Relaxed structures from a DFT study of the aqueous equilibrium [Mn(HO2)2(H2O)4]⁺ + HO2⁻ ⇌ [Mn(HO2)2(H2O2)(OH)(H2O)2] + H2O; ligand, in any protonation state: peroxide

They can include metastable forms and fragments. Learned potentials proposed many of the starting structures.

A dissolved species (9 H, 1 Mn and 9 O atoms, quintet), relaxed in B3LYP-D4 in a continuum of water:
19
pbc="F F F"
Mn -0.182 0.047 0.044
O -1.244 1.283 -0.935
O -0.985 1.267 -2.354
O 1.543 0.69 -0.472
O 1.608 1.489 -1.668
O -1.846 -0.632 0.743
O -1.689 -1.498 1.891
O -0.034 1.385 1.912
O 0.804 -1.459 1.064
O -0.312 -1.38 -1.792
H 0.548 -1.702 -2.104
H 0.87 1.654 2.142
H 0.124 -1.777 1.703
H 2.1 0.915 -2.283
H -1.869 -0.904 2.643
H -0.036 1.541 -2.386
H -0.591 -0.716 -2.454
H -0.397 0.996 2.725
H 1.586 -1.2 1.581

A dissolved species (7 H, 1 Mn and 8 O atoms, quintet), relaxed in B3LYP-D4 in a continuum of water:
16
pbc="F F F"
Mn 0.619 -0.121 0.354
O -0.645 2.312 0.712
O 0.683 1.762 0.573
O -0.565 -2.657 0.599
O 0.699 -2.028 0.288
O 2.675 0.577 -1.308
O 2.458 -0.118 -0.065
O -0.928 -0.265 1.701
O -0.642 -0.026 -1.431
H -0.836 2.647 -0.182
H -0.953 -2.819 -0.28
H 2.83 1.496 -1.022
H -1.583 0.449 1.604
H -1.373 -1.124 1.543
H -1.252 0.728 -1.488
H -1.185 -0.814 -1.597

A dissolved species (9 H, 1 Mn and 9 O atoms, quintet), relaxed in B3LYP-D4 in a continuum of water:
19
pbc="F F F"
Mn 0.036 -0.385 0.139
O -0.412 0.232 1.887
O 0.689 0.882 2.564
O -1.672 -1.217 0.135
O -2.255 -1.178 -1.191
O -0.994 1.642 -0.835
O -2.394 1.526 -1.151
O 0.311 -1.048 -1.603
O 1.747 0.749 0.134
O 1.239 -2.061 1.072
H 0.335 1.775 2.728
H -1.437 -1.279 -1.752
H -0.586 1.827 -1.702
H -2.5 0.541 -1.261
H 0.748 -0.426 -2.206
H 1.767 1.137 1.039
H 1.782 1.489 -0.496
H 1.597 -1.852 1.95
H 2.001 -2.354 0.547

A dissolved species (9 H, 1 Mn and 9 O atoms, quintet), relaxed in B3LYP-D4 in a continuum of water:
19
pbc="F F F"
Mn -0.455 0.121 -0.12
O -1.54 1.109 -1.33
O -0.872 1.466 -2.564
O 1.045 1.119 -0.783
O 2.29 0.391 -0.754
O -2.037 -0.73 0.506
O -2.042 -0.865 1.943
O -0.608 1.464 1.719
O 0.826 -1.11 0.955
O -0.155 -1.501 -1.763
H 0.727 -1.906 -1.771
H 0.236 1.682 2.145
H 0.832 -0.979 1.918
H 2.87 0.995 -0.256
H -1.598 -1.719 2.093
H 0.071 1.531 -2.277
H -0.238 -1.07 -2.63
H -1.071 0.865 2.336
H 1.721 -0.866 0.632

A dissolved species (9 H, 1 Mn and 9 O atoms, quintet), relaxed in B3LYP-D4 in a continuum of water:
19
pbc="F F F"
Mn 0.102 0.218 0.058
O -1.724 0.129 -0.507
O -1.976 0.393 -1.901
O 1.884 0.325 0.793
O 2.061 -0.383 2.044
O 0.607 0.628 -2.657
O 0.758 1.272 -1.377
O -0.454 -0.98 1.645
O -0.449 2.089 1.291
O 0.676 -1.715 -1.096
H -2.298 -0.468 -2.226
H 2.597 -1.153 1.782
H -0.376 0.584 -2.737
H -1.199 -0.67 2.187
H 0.351 -0.968 2.217
H 0.067 2.21 2.104
H -1.378 2.141 1.567
H 0.813 -1.316 -1.977
H -0.062 -2.334 -1.212

A dissolved species (9 H, 1 Mn and 9 O atoms, quintet), relaxed in B3LYP-D4 in a continuum of water:
19
pbc="F F F"
Mn 0.313 -0.155 0.13
O -1.894 0.079 1.229
O -1.759 -0.61 2.49
O -0.109 -1.793 -0.746
O -0.478 -1.654 -2.137
O 0.779 1.488 0.982
O -0.366 2.289 1.339
O -0.506 0.874 -1.435
O 2.384 -0.102 -0.771
O 0.68 -1.162 1.697
H -1.668 1.015 1.452
H -1.404 -1.96 -2.139
H -0.503 2.851 0.554
H 0.011 1.614 -1.795
H -0.61 0.205 -2.15
H 2.693 0.769 -1.069
H 2.495 -0.689 -1.536
H -0.814 -0.947 2.399
H 0.759 -2.111 1.506

A dissolved species (9 H, 1 Mn and 9 O atoms, quintet), relaxed in B3LYP-D4 in a continuum of water:
19
pbc="F F F"
Mn 0.147 -0.259 0.037
O -1.155 -0.616 -2.085
O -0.608 -1.832 -2.641
O 1.404 0.781 -0.97
O 1.145 2.203 -0.967
O -1.072 -1.357 0.985
O -1.724 -0.624 2.043
O 1.284 0.188 1.937
O 1.041 -1.795 -0.62
O -1.044 1.382 0.256
H -0.824 0.068 -2.696
H 0.86 2.371 -1.883
H -1.239 -0.911 2.837
H 0.738 0.383 2.715
H 1.895 0.938 1.858
H 0.947 -2.562 -0.034
H 0.115 -2.013 -1.96
H -1.415 1.49 1.149
H -0.495 2.165 0.038

A dissolved species (9 H, 1 Mn and 9 O atoms, quintet), relaxed in B3LYP-D4 in a continuum of water:
19
pbc="F F F"
Mn 0.147 -0.191 0.09
O -0.378 -0.799 1.816
O -1.714 -1.342 1.843
O 1.498 -1.524 0.139
O 2.355 -1.595 -1.017
O 1.559 1.513 1.187
O 2.134 2.272 0.101
O 0.805 0.651 -1.463
O -1.267 1.338 0.184
O -1.424 -1.506 -0.895
H -2.248 -0.607 2.196
H 1.979 -2.342 -1.517
H 0.943 2.151 1.593
H 1.708 1.789 -0.677
H 1.473 0.068 -1.864
H -1.462 1.761 -0.67
H -2.127 1.105 0.573
H -1.971 -1.697 -0.107
H -2.011 -1.043 -1.514

A dissolved species with 12 outer waters (33 H, 1 Mn and 21 O atoms, quintet), relaxed in B3LYP-D4 in a continuum of water:
55
pbc="F F F"
Mn -1.073 -1.463 0.263
O -2.457 -1.656 -1.031
O -2.237 -0.936 -2.266
O -0.443 0.129 -0.64
O 0.787 -0.053 -1.36
O -1.985 -2.904 1.165
O -1.313 -3.395 2.34
O -2.386 0.095 1.537
O 0.278 -1.341 1.765
O 0.38 -2.93 -0.688
H 1.327 -2.656 -0.581
H -1.864 0.308 2.327
H -0.039 -1.957 2.458
H 1.485 0.117 -0.667
H -0.765 -4.135 1.955
H -1.638 -0.208 -1.964
H 0.192 -2.955 -1.661
H -3.141 -0.459 1.866
H 0.486 -0.448 2.164
O 0.973 1.093 2.506
H 1.021 1.44 3.409
H 0.436 1.734 1.97
O -3.082 2.675 0.798
H -2.989 1.733 1.072
H -3.501 3.117 1.553
O -0.469 -2.821 -3.269
H -1.112 -2.102 -3.061
H 0.157 -2.424 -3.893
O 1.811 1.839 -3.173
H 1.299 1.224 -2.605
H 1.302 2.682 -3.171
O 3.447 2.634 -1.034
H 2.993 2.335 -1.858
H 2.841 3.33 -0.697
O -0.322 2.508 0.625
H -1.268 2.757 0.737
H -0.359 1.665 0.099
O 2.985 -2.233 -0.294
H 3.368 -2.758 0.425
H 3.001 -1.304 0.028
O -4.248 -1.793 2.127
H -3.493 -2.352 1.808
H -4.361 -2.023 3.062
O 2.75 0.438 0.422
H 3.084 1.259 -0.025
H 2.289 0.728 1.236
O 0.615 4.347 -2.987
H -0.352 4.38 -3.038
H 0.827 4.467 -2.03
O 1.363 4.372 -0.338
H 0.716 3.729 0.061
H 1.352 5.156 0.23
O 0.097 -5.152 0.885
H 0.258 -4.429 0.229
H 0.976 -5.402 1.208

A dissolved species with 12 outer waters (33 H, 1 Mn and 21 O atoms, quintet), relaxed in B3LYP-D4 in a continuum of water:
55
pbc="F F F"
Mn -0.643 0.261 0.321
O -1.967 -0.278 -1.755
O -1.148 -1.268 -2.415
O 0.429 1.388 -0.797
O -0.008 2.746 -0.979
O -1.828 -0.913 1.243
O -1.98 -0.705 2.656
O 0.717 0.681 2.057
O 0.409 -1.179 -0.383
O -1.887 1.81 0.606
H -1.817 0.542 -2.304
H -0.498 2.674 -1.842
H -1.157 -1.119 3.03
H 0.798 -0.15 2.582
H 1.632 0.897 1.718
H 0.379 -1.993 0.162
H -0.419 -1.381 -1.708
H -2.171 1.991 1.56
H -1.438 2.601 0.238
O 3.056 -0.876 -0.68
H 3.482 -1.732 -0.53
H 2.074 -1.031 -0.571
O 2.363 1.015 -2.639
H 2.859 0.286 -2.216
H 1.632 1.164 -1.985
O 0.041 2.673 3.847
H 0.354 1.997 3.197
H 0.337 3.523 3.489
O -2.527 1.97 3.124
H -2.394 0.995 3.139
H -1.681 2.326 3.489
O 0.371 0.228 -4.39
H -0.093 -0.439 -3.846
H 1.175 0.447 -3.859
O 2.787 3.359 -0.819
H 3.002 2.753 -1.552
H 1.808 3.379 -0.844
O 3.156 1.259 1.087
H 3.05 2.033 0.49
H 3.248 0.491 0.475
O 0.383 -3.508 1.248
H -0.574 -3.715 1.07
H 0.881 -4.324 1.095
O -2.261 -3.545 0.769
H -2.187 -2.57 0.928
H -2.415 -3.62 -0.201
O -2.654 -3.57 -1.997
H -2.228 -4.307 -2.459
H -2.113 -2.779 -2.227
O 0.436 -1.741 3.289
H 0.703 -2.087 4.154
H 0.514 -2.486 2.64
O -1.329 1.945 -3.179
H -1.956 2.42 -3.746
H -0.702 1.465 -3.783
